Relaxed point defects in Cu3Sn (Pmmn)

Each is one defect in a periodic cell, named by the atoms that it adds and removes. Nearby atoms may have rearranged, and its site needn't be the most stable one. Unless it was free, the lattice is the bulk crystal's, which may come from another functional.

One interstitial S atom (Cu48SSn16), relaxed in r2SCAN with the lattice free:
65
Lattice="-8.5163 -5.5427 0 -8.5163 5.5427 0 0 5.5428 -9.8532" pbc="T T T"
Sn -11.716 4.157 -9.091
Sn -7.359 4.157 -9.112
Sn -7.557 9.7 -9.112
Cu -7.458 1.386 -8.802
Cu -11.716 6.855 -8.791
Cu -7.458 6.929 -8.802
Cu -3.2 7.002 -8.791
Sn -3.2 4.157 -8.301
Cu -9.585 0.213 -8.099
Cu -5.332 2.559 -8.099
Cu -13.862 2.835 -8.127
Cu -9.571 2.835 -8.127
Cu -13.862 5.479 -8.127
Cu -9.571 5.479 -8.127
Cu -5.332 5.755 -8.099
Cu -9.585 8.102 -8.099
Cu -7.47 -0.076 -6.67
Cu -7.446 2.848 -6.67
Cu -7.446 5.467 -6.67
Cu -7.47 8.391 -6.67
Cu -11.716 2.878 -6.611
Cu -11.716 5.437 -6.611
Cu -11.716 0.33 -6.46
Cu -3.2 2.441 -6.46
Cu -5.252 4.157 -6.106
Cu -1.148 4.157 -6.106
Cu -13.883 4.157 -5.895
Cu -9.55 4.157 -5.895
Sn -13.952 1.412 -5.686
Sn -9.481 1.412 -5.686
Sn -5.435 1.36 -5.686
Sn -9.481 6.902 -5.686
Sn -7.547 -1.385 -4.159
Cu -11.716 1.331 -4.152
Cu -3.2 1.441 -4.152
Sn -11.716 4.157 -4.169
Sn -7.369 4.157 -4.159
Sn -3.2 4.157 -4.216
Cu -7.458 1.386 -3.88
Cu -7.458 6.929 -3.88
Cu -5.358 0.057 -3.335
Cu -13.874 2.715 -3.335
Cu -9.558 2.715 -3.335
Cu -9.558 5.6 -3.335
Cu -9.614 -2.828 -3.16
Cu -13.819 0.057 -3.16
Cu -9.614 0.057 -3.16
Cu -5.302 2.715 -3.16
Cu -3.2 0.506 -1.989
Cu -11.716 2.266 -1.989
Cu -7.456 -2.784 -1.718
Cu -11.716 -0.145 -1.728
Cu -7.456 0.013 -1.718
Cu -7.46 2.759 -1.718
Cu -3.2 2.917 -1.728
Cu -7.46 5.556 -1.718
Cu -5.455 -1.385 -1.273
Cu -9.461 4.157 -1.273
Cu -13.896 -1.385 -0.98
Cu -9.537 -1.385 -0.98
S -3.2 -1.385 -0.884
Sn -9.57 -4.118 -0.712
Sn -13.862 1.347 -0.712
Sn -9.57 1.347 -0.712
Sn -5.346 1.425 -0.712
